Relaxed structures from a DFT study of the reaction O-H* + Hf(NMe2)4 → O-Hf(NMe2)3* + HNMe2 (first ligand exchange) on hydroxylated wurtzite ZnO(0001), with 5.6 bridging OH per nm²

They can include metastable forms and reference structures, such as a clean host or a free molecule. Learned potentials proposed many of the starting structures, and made any amorphous part.

A slab (C8H36HfN4O54Zn48), relaxed in r2SCAN+rVV10 with the first 54 atoms held:
151
Lattice="11.174 0 0 -5.587 9.677 0 0 0 30" pbc="T T F"
H 0.863 1.576 6
H 6.45 1.576 6
H 0.863 4.802 6
H 6.45 4.801 6
H 0.863 8.027 6
H 6.45 8.027 6
O 0.86 1.577 6.964
O 6.447 1.577 6.964
O 3.672 3.197 6.997
O 9.259 3.197 6.997
O 0.86 4.803 6.964
O 6.447 4.803 6.964
O -1.915 6.423 6.997
O 3.672 6.423 6.997
O 0.86 8.028 6.964
O 6.447 8.029 6.964
O -1.915 9.648 6.997
O 3.672 9.649 6.997
Zn 4.475 1.585 7.592
Zn 10.062 1.585 7.592
Zn 1.898 3.19 7.625
Zn 7.486 3.19 7.625
Zn -1.112 4.81 7.592
Zn 4.475 4.81 7.592
Zn -3.689 6.416 7.625
Zn 1.899 6.416 7.625
Zn -1.112 8.036 7.592
Zn 4.475 8.036 7.592
Zn -3.689 9.642 7.625
Zn 1.898 9.642 7.625
O 4.606 1.587 9.586
O 10.193 1.587 9.586
O 1.751 3.179 9.559
O 7.339 3.179 9.559
O -0.981 4.812 9.586
O 4.606 4.812 9.586
O 1.752 6.405 9.559
O 7.339 6.405 9.559
O -0.981 8.038 9.586
O 4.606 8.038 9.586
O -3.836 9.63 9.559
O 1.751 9.63 9.559
Zn 3.638 3.2 10.166
Zn 9.225 3.2 10.166
Zn -1.949 6.425 10.166
Zn 3.638 6.425 10.166
Zn -1.949 9.651 10.166
Zn 3.638 9.651 10.166
Zn 0.864 1.565 10.272
Zn 6.451 1.565 10.272
Zn 0.864 4.791 10.272
Zn 6.451 4.79 10.272
Zn 0.864 8.016 10.272
Zn 6.451 8.016 10.272
O 3.597 3.167 12.134
O 9.184 3.216 12.134
O 3.59 6.403 12.147
O -1.971 6.46 12.122
O -1.97 9.601 12.123
O 0.863 1.562 12.234
O 6.49 1.597 12.241
O 0.901 4.775 12.237
O 6.45 4.806 12.231
O 0.913 8.029 12.241
O 6.408 8.031 12.199
O 3.584 9.662 12.151
Zn 4.565 1.547 12.675
Zn 10.126 1.598 12.721
Zn -1.023 4.837 12.672
Zn 4.538 4.787 12.717
Zn 4.521 8.034 12.739
Zn 7.374 6.451 12.845
Zn -0.982 8.03 12.786
Zn 1.797 3.152 12.925
Zn 7.386 3.22 12.931
Zn -3.792 9.602 12.862
Zn 1.781 6.403 12.954
Zn 1.778 9.649 12.97
O 4.558 1.468 14.594
O -1.028 4.916 14.59
O 10.094 1.673 14.675
O 4.507 4.712 14.668
O -0.898 8.021 14.728
O 4.441 8.034 14.678
O 7.36 6.517 14.797
O -3.788 9.541 14.82
O 7.358 0.057 14.996
O 1.808 3.055 14.967
O 7.398 3.321 14.975
O 1.779 6.315 14.963
Zn -1.95 6.482 15.335
Zn 9.287 0.021 15.373
Zn 0.746 1.423 15.385
Zn 6.323 1.699 15.425
Zn 3.739 3.064 15.371
Zn -1.841 3.325 15.381
Zn 0.745 4.685 15.412
Zn 6.331 4.955 15.38
Zn 3.703 6.365 15.365
Zn -1.921 9.572 15.358
Zn 6.255 8.029 15.6
Zn 0.824 8.015 15.668
O 10.958 0.052 16.638
O 5.37 6.333 16.637
O 5.088 2.598 16.834
O -0.483 3.822 16.834
O -1.542 6.401 17.24
O -1.352 9.616 17.23
H 4.471 0.866 17.408
H -1.131 5.523 17.356
H 2.708 6.615 17.522
H 11.017 0.047 17.6
H 5.346 3.182 17.554
H -0.227 3.297 17.599
H 5.413 6.348 17.599
N 1.025 7.93 17.655
H 2.875 9.003 17.659
H 6.997 0.326 17.766
H 1.134 5.822 17.802
C 1.729 6.709 18.037
C 1.852 9.055 18.083
Hf -1.205 7.995 18.643
H 7.441 5.965 18.789
N -3.348 8.024 18.848
H 2.041 0.435 18.9
H 5.642 1.325 19.008
H 1.945 6.685 19.111
H 1.967 9.087 19.176
H -5.063 9.211 19.201
H -1.857 4.951 19.258
C 7.138 6.855 19.346
H 6.04 6.968 19.259
C -3.969 9.221 19.37
H -0.256 4.435 19.83
C 5.233 1.133 19.999
C -1.098 5.131 20.02
N -0.656 6.507 20.028
N -0.869 9.468 20.117
H 4.452 1.891 20.19
H 7.325 6.66 20.417
H -3.854 9.331 20.46
H 6.037 1.328 20.73
H -1.526 4.833 20.99
H 1.13 5.937 21.01
C 0.308 6.667 21.097
H 0.741 7.668 21.086
C -1.347 9.277 21.473
H -1.817 8.299 21.587
H 3.502 0.37 21.748
H -0.143 6.503 22.089
H -0.532 9.349 22.211

A slab (C8H36HfN4O54Zn48), relaxed in r2SCAN+rVV10 with the first 54 atoms held:
151
Lattice="11.174 0 0 -5.587 9.677 0 0 0 30" pbc="T T F"
H 0.863 1.576 6
H 6.45 1.576 6
H 0.863 4.802 6
H 6.45 4.801 6
H 0.863 8.027 6
H 6.45 8.027 6
O 0.86 1.577 6.964
O 6.447 1.577 6.964
O 3.672 3.197 6.997
O 9.259 3.197 6.997
O 0.86 4.803 6.964
O 6.447 4.803 6.964
O -1.915 6.423 6.997
O 3.672 6.423 6.997
O 0.86 8.028 6.964
O 6.447 8.029 6.964
O -1.915 9.648 6.997
O 3.672 9.649 6.997
Zn 4.475 1.585 7.592
Zn 10.062 1.585 7.592
Zn 1.898 3.19 7.625
Zn 7.486 3.19 7.625
Zn -1.112 4.81 7.592
Zn 4.475 4.81 7.592
Zn -3.689 6.416 7.625
Zn 1.899 6.416 7.625
Zn -1.112 8.036 7.592
Zn 4.475 8.036 7.592
Zn -3.689 9.642 7.625
Zn 1.898 9.642 7.625
O 4.606 1.587 9.586
O 10.193 1.587 9.586
O 1.751 3.179 9.559
O 7.339 3.179 9.559
O -0.981 4.812 9.586
O 4.606 4.812 9.586
O 1.752 6.405 9.559
O 7.339 6.405 9.559
O -0.981 8.038 9.586
O 4.606 8.038 9.586
O -3.836 9.63 9.559
O 1.751 9.63 9.559
Zn 3.638 3.2 10.166
Zn 9.225 3.2 10.166
Zn -1.949 6.425 10.166
Zn 3.638 6.425 10.166
Zn -1.949 9.651 10.166
Zn 3.638 9.651 10.166
Zn 0.864 1.565 10.272
Zn 6.451 1.565 10.272
Zn 0.864 4.791 10.272
Zn 6.451 4.79 10.272
Zn 0.864 8.016 10.272
Zn 6.451 8.016 10.272
O 3.612 3.167 12.123
O 9.196 3.225 12.143
O -1.967 6.449 12.134
O 3.584 6.396 12.141
O -1.995 9.607 12.129
O 3.573 9.65 12.139
O 0.862 1.566 12.215
O 6.494 1.594 12.24
O 0.89 4.779 12.242
O 6.455 4.81 12.229
O 0.901 8.025 12.243
O 6.419 8.05 12.203
Zn 4.565 1.542 12.672
Zn 10.132 1.582 12.701
Zn -1.02 4.839 12.723
Zn 4.542 4.787 12.711
Zn 4.524 8.028 12.713
Zn 7.369 6.46 12.843
Zn -0.997 8.043 12.781
Zn 1.806 3.145 12.903
Zn 7.39 3.22 12.918
Zn -3.813 9.633 12.919
Zn 1.78 6.403 12.955
Zn 1.776 9.642 12.97
O 4.583 1.464 14.588
O 10.072 1.611 14.633
O 4.435 8.001 14.644
O 4.526 4.716 14.661
O -1.016 4.908 14.676
O -0.934 8.043 14.726
O 7.343 6.525 14.799
O 1.863 3.061 14.896
O -3.84 9.62 14.88
O 7.342 0.024 15
O 7.414 3.322 14.966
O 1.778 6.313 14.972
Zn 3.761 3.061 15.347
Zn -1.827 3.262 15.34
Zn -1.95 6.496 15.331
Zn 6.349 1.689 15.408
Zn 0.795 4.642 15.394
Zn 6.334 4.951 15.374
Zn 3.706 6.353 15.359
Zn -1.961 9.601 15.368
Zn 3.684 9.655 15.36
Zn 0.672 1.52 15.568
Zn 6.231 8.055 15.566
Zn 0.787 8.003 15.661
O -0.202 3.245 16.658
O 5.364 6.328 16.667
O 5.283 9.634 16.658
O 5.145 2.628 16.814
O 4.234 0.089 17.218
H 4.588 0.998 17.299
O -1.862 6.731 17.267
H 5.404 3.17 17.565
H -0.255 3.294 17.618
H 2.389 6.324 17.625
H 5.327 6.372 17.628
H 2.832 8.696 17.553
H 5.253 9.612 17.619
H 0.708 5.741 17.707
H -2.571 6.241 17.696
N 0.873 7.842 17.654
H 7.093 0.173 17.868
C 1.386 6.531 18.045
C 1.864 8.837 18.075
H 2.374 1.112 18.58
Hf -1.297 8.262 18.727
H -0.998 4.998 18.761
H 0.744 0.575 19.011
H 1.473 6.439 19.137
N -3.335 8.758 19.088
H 2.079 8.773 19.147
C 1.817 0.446 19.246
H 5.879 7.961 19.156
H 4.38 1.656 19.358
H 7.189 6.815 19.549
C -4.307 7.856 19.65
C -1.191 5.201 19.816
H 6.078 1.797 19.859
N -1.323 6.618 20.047
C 5.111 1.311 20.091
H -2.106 4.651 20.106
N -0.363 9.548 20.095
H 1.936 0.821 20.278
H -0.37 4.752 20.404
H -4.492 8.031 20.725
H 4.799 1.699 21.075
H 0.715 8.069 21.125
C 0.544 9.146 21.147
H 1.522 9.649 21.059
C -1.677 6.841 21.437
H -1.847 7.902 21.629
H -2.598 6.299 21.705
H -0.893 6.492 22.127
H 0.153 9.406 22.144

A slab (C8H36HfN4O54Zn48), relaxed in r2SCAN+rVV10 with the first 54 atoms held:
151
Lattice="11.174 0 0 -5.587 9.677 0 0 0 30" pbc="T T F"
H 0.863 1.576 6
H 6.45 1.576 6
H 0.863 4.802 6
H 6.45 4.801 6
H 0.863 8.027 6
H 6.45 8.027 6
O 0.86 1.577 6.964
O 6.447 1.577 6.964
O 3.672 3.197 6.997
O 9.259 3.197 6.997
O 0.86 4.803 6.964
O 6.447 4.803 6.964
O -1.915 6.423 6.997
O 3.672 6.423 6.997
O 0.86 8.028 6.964
O 6.447 8.029 6.964
O -1.915 9.648 6.997
O 3.672 9.649 6.997
Zn 4.475 1.585 7.592
Zn 10.062 1.585 7.592
Zn 1.898 3.19 7.625
Zn 7.486 3.19 7.625
Zn -1.112 4.81 7.592
Zn 4.475 4.81 7.592
Zn -3.689 6.416 7.625
Zn 1.899 6.416 7.625
Zn -1.112 8.036 7.592
Zn 4.475 8.036 7.592
Zn -3.689 9.642 7.625
Zn 1.898 9.642 7.625
O 4.606 1.587 9.586
O 10.193 1.587 9.586
O 1.751 3.179 9.559
O 7.339 3.179 9.559
O -0.981 4.812 9.586
O 4.606 4.812 9.586
O 1.752 6.405 9.559
O 7.339 6.405 9.559
O -0.981 8.038 9.586
O 4.606 8.038 9.586
O -3.836 9.63 9.559
O 1.751 9.63 9.559
Zn 3.638 3.2 10.166
Zn 9.225 3.2 10.166
Zn -1.949 6.425 10.166
Zn 3.638 6.425 10.166
Zn -1.949 9.651 10.166
Zn 3.638 9.651 10.166
Zn 0.864 1.565 10.272
Zn 6.451 1.565 10.272
Zn 0.864 4.791 10.272
Zn 6.451 4.79 10.272
Zn 0.864 8.016 10.272
Zn 6.451 8.016 10.272
O 3.609 3.163 12.12
O 9.193 3.232 12.142
O 3.595 6.397 12.129
O -1.967 6.45 12.133
O -1.995 9.601 12.131
O 3.566 9.652 12.137
O 0.867 1.553 12.216
O 6.489 1.595 12.24
O 0.875 4.771 12.235
O 6.467 4.814 12.229
O 0.898 8.035 12.237
O 6.429 8.048 12.21
Zn 4.56 1.537 12.678
Zn 10.133 1.587 12.687
Zn -1.031 4.845 12.745
Zn 4.55 4.783 12.695
Zn 4.529 8.034 12.701
Zn -0.998 8.037 12.795
Zn 1.801 3.143 12.896
Zn 7.389 3.216 12.926
Zn 1.78 6.401 12.912
Zn 7.381 6.459 12.868
Zn -3.804 9.63 12.942
Zn 1.771 9.647 12.977
O 4.561 1.457 14.593
O 10.068 1.619 14.612
O 4.534 4.71 14.636
O 4.435 8.013 14.632
O -1.036 4.924 14.699
O -0.915 8.025 14.736
O 7.361 6.52 14.83
O 1.846 3.061 14.887
O 1.792 6.298 14.894
O -3.827 9.613 14.914
O 7.333 0.031 15.018
O 7.404 3.306 14.97
Zn 3.738 3.069 15.341
Zn -1.839 3.26 15.348
Zn 3.706 6.347 15.313
Zn 3.676 9.67 15.348
Zn 6.313 1.689 15.435
Zn 0.786 4.645 15.376
Zn 6.331 4.938 15.381
Zn -1.94 6.506 15.427
Zn -1.931 9.579 15.403
Zn 6.215 8.052 15.547
Zn 0.657 1.525 15.565
Zn 0.822 7.978 15.639
O 5.35 6.325 16.647
O -0.228 3.219 16.652
O 5.239 9.665 16.656
O 5.093 2.677 16.791
O -1.242 9.673 17.232
H 2.108 5.755 17.269
H 4.529 0.935 17.409
O -1.791 6.836 17.351
H 3.175 7.847 17.519
H 5.325 3.195 17.567
H -0.293 3.304 17.608
H 0.342 5.611 17.585
H 5.258 6.328 17.605
N 1.055 7.594 17.588
H 5.168 9.664 17.615
C 1.25 6.167 17.839
H -2.627 6.646 17.792
H -3.625 9.056 17.786
H 2.246 9.333 17.796
C 2.282 8.266 18.023
H 6.59 1.196 18.33
H 6.414 8.015 18.679
Hf -0.898 8.252 18.846
C -3.959 8.775 18.788
H 1.457 5.968 18.896
H 2.445 8.162 19.105
H -4.446 9.668 19.227
C 6.423 1.241 19.409
H 5.956 2.22 19.627
N -2.864 8.303 19.587
H -1.88 5.502 19.692
N 5.605 0.149 19.862
H 7.413 1.258 19.901
H -0.335 4.718 20.081
N -0.364 6.832 20.29
C -1.016 5.545 20.36
H -4.13 7.19 20.873
C -3.333 7.955 20.909
H 1.459 6.079 21.08
C 0.718 6.882 21.245
H 1.241 7.837 21.186
C 5.276 0.346 21.262
H 4.702 1.274 21.415
H -1.373 5.318 21.378
H -3.761 8.825 21.434
H -2.518 7.56 21.514
H -0.91 9.196 21.644
H 6.18 0.42 21.888
H 0.357 6.753 22.279

A slab (C8H36HfN4O54Zn48), relaxed in r2SCAN+rVV10 with the first 54 atoms held:
151
Lattice="11.174 0 0 -5.587 9.677 0 0 0 30" pbc="T T F"
H 0.863 1.576 6
H 6.45 1.576 6
H 0.863 4.802 6
H 6.45 4.802 6
H 0.863 8.027 6
H 6.45 8.027 6
O 0.86 1.577 6.964
O 6.447 1.577 6.964
O 3.672 3.197 6.997
O 9.259 3.197 6.997
O 0.86 4.803 6.964
O 6.447 4.803 6.964
O -1.915 6.423 6.997
O 3.672 6.423 6.997
O 0.86 8.028 6.964
O 6.447 8.029 6.964
O -1.915 9.648 6.997
O 3.672 9.648 6.997
Zn 4.475 1.585 7.592
Zn 10.062 1.585 7.592
Zn 1.898 3.19 7.626
Zn 7.486 3.19 7.626
Zn -1.112 4.81 7.592
Zn 4.475 4.81 7.592
Zn -3.688 6.416 7.626
Zn 1.898 6.416 7.626
Zn -1.112 8.036 7.592
Zn 4.475 8.036 7.592
Zn -3.688 9.642 7.626
Zn 1.898 9.642 7.626
O 4.606 1.587 9.586
O 10.193 1.587 9.586
O 1.752 3.179 9.559
O 7.339 3.179 9.559
O -0.981 4.812 9.586
O 4.606 4.812 9.586
O 1.752 6.405 9.559
O 7.339 6.405 9.559
O -0.981 8.038 9.586
O 4.606 8.038 9.586
O -3.836 9.63 9.559
O 1.752 9.63 9.559
Zn 3.638 3.2 10.166
Zn 9.225 3.2 10.166
Zn -1.949 6.425 10.166
Zn 3.638 6.425 10.166
Zn -1.949 9.651 10.166
Zn 3.638 9.651 10.166
Zn 0.864 1.565 10.272
Zn 6.451 1.565 10.272
Zn 0.864 4.791 10.272
Zn 6.451 4.79 10.272
Zn 0.864 8.016 10.272
Zn 6.451 8.016 10.272
O 3.584 3.173 12.125
O 9.176 3.201 12.135
O 3.613 6.418 12.118
O -1.999 9.636 12.135
O 3.584 9.665 12.125
O 0.889 1.569 12.231
O 6.477 1.581 12.231
O 0.89 4.791 12.227
O 6.457 4.759 12.215
O -2.011 6.418 12.167
O 0.89 8.035 12.227
O 6.457 8.067 12.215
Zn 4.564 1.572 12.702
Zn 10.152 1.588 12.704
Zn -1.009 4.785 12.695
Zn 4.543 4.785 12.689
Zn -1.01 8.052 12.693
Zn 4.544 8.052 12.688
Zn 7.269 6.413 12.849
Zn 1.802 6.413 12.915
Zn 1.789 3.175 12.96
Zn 7.38 3.177 12.989
Zn -3.795 9.65 12.989
Zn 1.789 9.652 12.959
O 4.554 1.534 14.626
O 10.142 1.624 14.629
O 4.53 4.771 14.609
O 4.53 8.064 14.607
O -1.026 4.858 14.66
O -1.029 7.978 14.657
Zn -2.061 6.417 14.89
O 1.856 6.415 14.876
O 7.241 6.415 14.86
O 1.823 3.174 14.954
O 7.42 3.2 14.988
O -3.758 9.63 14.989
O 1.822 9.656 14.953
Zn 9.316 0.005 15.328
Zn 3.73 3.152 15.328
Zn 3.747 6.418 15.29
Zn -1.845 3.222 15.398
Zn -1.848 9.613 15.396
Zn 0.696 1.591 15.609
Zn 6.282 1.563 15.606
Zn 0.761 4.815 15.568
Zn 6.241 4.775 15.599
Zn 0.757 8.018 15.562
Zn 6.239 8.056 15.599
O -0.264 3.234 16.706
O 5.297 3.16 16.703
O 5.27 6.419 16.692
O -0.274 9.605 16.701
O 5.292 9.672 16.707
H -0.704 6.413 16.9
O 0.268 6.42 16.946
H 7.863 5.099 17.369
H -3.309 7.724 17.386
H -0.211 3.476 17.641
H 5.114 6.42 17.641
H -0.221 9.352 17.635
H 10.741 0.018 17.658
H 5.169 3.125 17.655
H 2.386 5.281 17.72
H 2.339 7.653 17.702
H 2.265 3.523 17.906
H 2.18 9.405 17.916
C -2.878 5.216 18.384
C -2.848 7.609 18.39
C 2.257 4.481 18.458
N -2.067 6.402 18.503
C 2.192 8.438 18.452
H -2.29 4.315 18.584
H -2.229 8.496 18.557
H 3.154 4.484 19.102
H 7.439 5.221 19.08
H -3.679 7.639 19.114
H 3.087 8.443 19.097
N 1.039 4.66 19.22
Hf -0.072 6.422 19.17
N 0.979 8.223 19.212
H 0.869 2.615 19.748
H 6.341 0.581 19.753
C 0.909 3.613 20.216
C 0.83 9.26 20.216
H -0.003 3.752 20.798
H -0.069 9.091 20.81
H 1.758 3.599 20.917
H 1.69 9.297 20.903
H -2.746 6.383 21.036
N -0.661 6.415 21.144
H 1.385 6.445 21.646
C -1.953 6.394 21.784
C 0.402 6.431 22.13
H -2.078 5.508 22.428
H -2.104 7.273 22.431
H 0.37 5.544 22.783
H 0.344 7.316 22.783

A slab (C6H29HfN3O54Zn48), relaxed in r2SCAN+rVV10 with the first 54 atoms held:
141
Lattice="11.174 0 0 -5.587 9.677 0 0 0 30" pbc="T T F"
H 0.863 1.576 6
H 6.45 1.576 6
H 0.863 4.802 6
H 6.45 4.801 6
H 0.863 8.027 6
H 6.45 8.027 6
O 0.86 1.577 6.964
O 6.447 1.577 6.964
O 3.672 3.197 6.997
O 9.259 3.197 6.997
O 0.86 4.803 6.964
O 6.447 4.803 6.964
O -1.915 6.423 6.997
O 3.672 6.423 6.997
O 0.86 8.028 6.964
O 6.447 8.029 6.964
O -1.915 9.648 6.997
O 3.672 9.649 6.997
Zn 4.475 1.585 7.592
Zn 10.062 1.585 7.592
Zn 1.898 3.19 7.625
Zn 7.486 3.19 7.625
Zn -1.112 4.81 7.592
Zn 4.475 4.81 7.592
Zn -3.689 6.416 7.625
Zn 1.899 6.416 7.625
Zn -1.112 8.036 7.592
Zn 4.475 8.036 7.592
Zn -3.689 9.642 7.625
Zn 1.898 9.642 7.625
O 4.606 1.587 9.586
O 10.193 1.587 9.586
O 1.751 3.179 9.559
O 7.339 3.179 9.559
O -0.981 4.812 9.586
O 4.606 4.812 9.586
O 1.752 6.405 9.559
O 7.339 6.405 9.559
O -0.981 8.038 9.586
O 4.606 8.038 9.586
O -3.836 9.63 9.559
O 1.751 9.63 9.559
Zn 3.638 3.2 10.166
Zn 9.225 3.2 10.166
Zn -1.949 6.425 10.166
Zn 3.638 6.425 10.166
Zn -1.949 9.651 10.166
Zn 3.638 9.651 10.166
Zn 0.864 1.565 10.272
Zn 6.451 1.565 10.272
Zn 0.864 4.791 10.272
Zn 6.451 4.79 10.272
Zn 0.864 8.016 10.272
Zn 6.451 8.016 10.272
O 3.591 3.166 12.12
O 9.178 3.216 12.112
O -1.996 6.466 12.123
O -1.995 9.598 12.137
O 0.869 1.558 12.222
O 6.496 1.602 12.233
O 0.909 4.776 12.224
O 6.46 4.826 12.231
O 3.596 6.43 12.155
O 6.419 8.025 12.2
O 3.604 9.627 12.15
O 0.887 8.021 12.251
Zn 4.562 1.547 12.637
Zn -1.026 4.84 12.63
Zn 10.126 1.595 12.682
Zn 4.539 4.792 12.678
Zn -1.009 8.022 12.809
Zn 4.564 8.027 12.834
Zn 1.791 3.147 12.926
Zn 7.392 3.237 12.923
Zn 1.785 6.394 12.948
Zn 7.366 6.469 12.923
Zn -3.831 9.597 12.914
Zn 1.793 9.646 12.928
O -1.017 4.911 14.529
O 4.583 1.478 14.558
O 10.067 1.693 14.605
O 4.494 4.69 14.612
O -0.949 8.023 14.773
O 4.556 8.022 14.776
O 1.808 3.052 14.945
O 7.352 6.511 14.884
O -3.853 9.574 14.876
O 7.377 0.052 14.951
O 7.402 3.332 14.959
O 1.779 6.312 14.974
Zn 9.317 0.016 15.329
Zn 3.733 3.062 15.335
Zn 3.716 6.363 15.343
Zn -1.972 9.622 15.259
Zn 0.679 1.468 15.424
Zn 6.354 1.708 15.356
Zn -1.825 3.329 15.374
Zn 0.718 4.664 15.429
Zn 6.294 4.951 15.363
Zn -1.942 6.391 15.372
Zn 0.863 8.026 15.558
Zn 6.417 8.041 16.004
O 10.795 0.204 16.695
O 5.21 6.148 16.692
O 5.098 2.56 16.825
O -0.413 3.642 16.798
O 4.089 0.117 17.193
O -1.432 6.251 17.233
H 4.481 1.017 17.285
H -0.774 4.385 17.316
H 5.384 3.175 17.506
H 10.661 0.538 17.585
H 5.106 6.007 17.635
N 0.861 8.086 17.579
H 6.6 0.514 17.742
H 1.095 5.998 17.794
H 2.628 6.907 17.8
H 2.573 9.346 17.785
N -3.674 8.05 17.916
C 1.571 6.925 18.12
Hf -1.372 7.938 18.068
C 1.516 9.287 18.095
H 1.783 0.474 18.163
H 7.315 5.961 18.194
C 7.113 6.888 18.73
C -4.006 9.236 18.719
H 6.048 6.932 19.012
H -5.06 9.23 19.031
H 1.565 6.937 19.22
H 1.507 9.303 19.195
H -3.507 6.856 19.681
H -3.419 9.27 19.653
N -1.087 7.748 20.074
H -1.118 5.656 20.177
H 4.626 0.158 20.307
C -1.013 6.521 20.836
C -0.922 8.919 20.907
H -0.053 6.429 21.365
H 0.044 8.914 21.436
H -1.807 6.465 21.598
H -1.711 8.995 21.672

A slab (C6H29HfN3O54Zn48), relaxed in r2SCAN+rVV10 with the first 54 atoms held:
141
Lattice="11.174 0 0 -5.587 9.677 0 0 0 30" pbc="T T F"
H 0.863 1.576 6
H 6.45 1.576 6
H 0.863 4.802 6
H 6.45 4.801 6
H 0.863 8.027 6
H 6.45 8.027 6
O 0.86 1.577 6.964
O 6.447 1.577 6.964
O 3.672 3.197 6.997
O 9.259 3.197 6.997
O 0.86 4.803 6.964
O 6.447 4.803 6.964
O -1.915 6.423 6.997
O 3.672 6.423 6.997
O 0.86 8.028 6.964
O 6.447 8.029 6.964
O -1.915 9.648 6.997
O 3.672 9.649 6.997
Zn 4.475 1.585 7.592
Zn 10.062 1.585 7.592
Zn 1.898 3.19 7.625
Zn 7.486 3.19 7.625
Zn -1.112 4.81 7.592
Zn 4.475 4.81 7.592
Zn -3.689 6.416 7.625
Zn 1.899 6.416 7.625
Zn -1.112 8.036 7.592
Zn 4.475 8.036 7.592
Zn -3.689 9.642 7.625
Zn 1.898 9.642 7.625
O 4.606 1.587 9.586
O 10.193 1.587 9.586
O 1.751 3.179 9.559
O 7.339 3.179 9.559
O -0.981 4.812 9.586
O 4.606 4.812 9.586
O 1.752 6.405 9.559
O 7.339 6.405 9.559
O -0.981 8.038 9.586
O 4.606 8.038 9.586
O -3.836 9.63 9.559
O 1.751 9.63 9.559
Zn 3.638 3.2 10.166
Zn 9.225 3.2 10.166
Zn -1.949 6.425 10.166
Zn 3.638 6.425 10.166
Zn -1.949 9.651 10.166
Zn 3.638 9.651 10.166
Zn 0.864 1.565 10.272
Zn 6.451 1.565 10.272
Zn 0.864 4.791 10.272
Zn 6.451 4.79 10.272
Zn 0.864 8.016 10.272
Zn 6.451 8.016 10.272
O 3.592 3.166 12.12
O 9.178 3.216 12.112
O -1.995 6.466 12.123
O -1.995 9.598 12.137
O 0.869 1.558 12.222
O 6.496 1.601 12.233
O 0.91 4.776 12.224
O 6.46 4.825 12.23
O 3.597 6.43 12.155
O 6.42 8.025 12.2
O 3.605 9.627 12.151
O 0.888 8.021 12.251
Zn 4.563 1.546 12.638
Zn -1.025 4.84 12.629
Zn 10.127 1.595 12.682
Zn 4.54 4.792 12.677
Zn -1.009 8.022 12.808
Zn 4.565 8.027 12.835
Zn 1.791 3.147 12.926
Zn 7.393 3.236 12.923
Zn 1.785 6.394 12.948
Zn 7.366 6.468 12.923
Zn -3.831 9.597 12.914
Zn 1.794 9.646 12.928
O -1.017 4.911 14.528
O 4.583 1.478 14.559
O 10.067 1.692 14.605
O 4.494 4.689 14.611
O -0.949 8.023 14.772
O 4.558 8.022 14.779
O 1.808 3.052 14.944
O 7.352 6.51 14.884
O -3.853 9.574 14.877
O 7.378 0.052 14.952
O 7.402 3.332 14.96
O 1.78 6.312 14.973
Zn 9.317 0.016 15.332
Zn 3.733 3.061 15.335
Zn 3.716 6.363 15.343
Zn -1.972 9.622 15.26
Zn 0.678 1.469 15.425
Zn 6.353 1.707 15.358
Zn -1.824 3.329 15.373
Zn 0.719 4.664 15.428
Zn 6.293 4.95 15.364
Zn -1.942 6.391 15.371
Zn 0.863 8.025 15.559
Zn 6.419 8.04 16.003
O 10.794 0.208 16.698
O 5.208 6.144 16.692
O 5.097 2.559 16.826
O -0.411 3.641 16.797
O 4.092 0.115 17.194
O -1.434 6.249 17.233
H 4.482 1.015 17.288
H -0.773 4.385 17.314
H 5.384 3.177 17.505
H 10.657 0.545 17.586
H 5.104 6.001 17.635
N 0.86 8.079 17.578
H 6.605 0.506 17.748
H 1.088 5.989 17.787
H 2.624 6.895 17.797
H 2.576 9.334 17.79
N -3.675 8.05 17.913
C 1.567 6.914 18.117
Hf -1.373 7.936 18.069
C 1.518 9.277 18.098
H 1.778 0.474 18.158
H 7.313 5.961 18.192
C 7.112 6.888 18.728
C -4.005 9.237 18.717
H 6.048 6.932 19.01
H -5.058 9.229 19.035
H 1.56 6.922 19.216
H 1.508 9.289 19.199
H -3.413 9.273 19.647
H -3.507 6.856 19.678
N -1.088 7.744 20.075
H -1.128 5.652 20.178
H 4.631 0.154 20.309
C -1.018 6.517 20.836
C -0.92 8.914 20.909
H -0.057 6.42 21.365
H 0.045 8.906 21.439
H -1.81 6.465 21.6
H -1.71 8.993 21.672
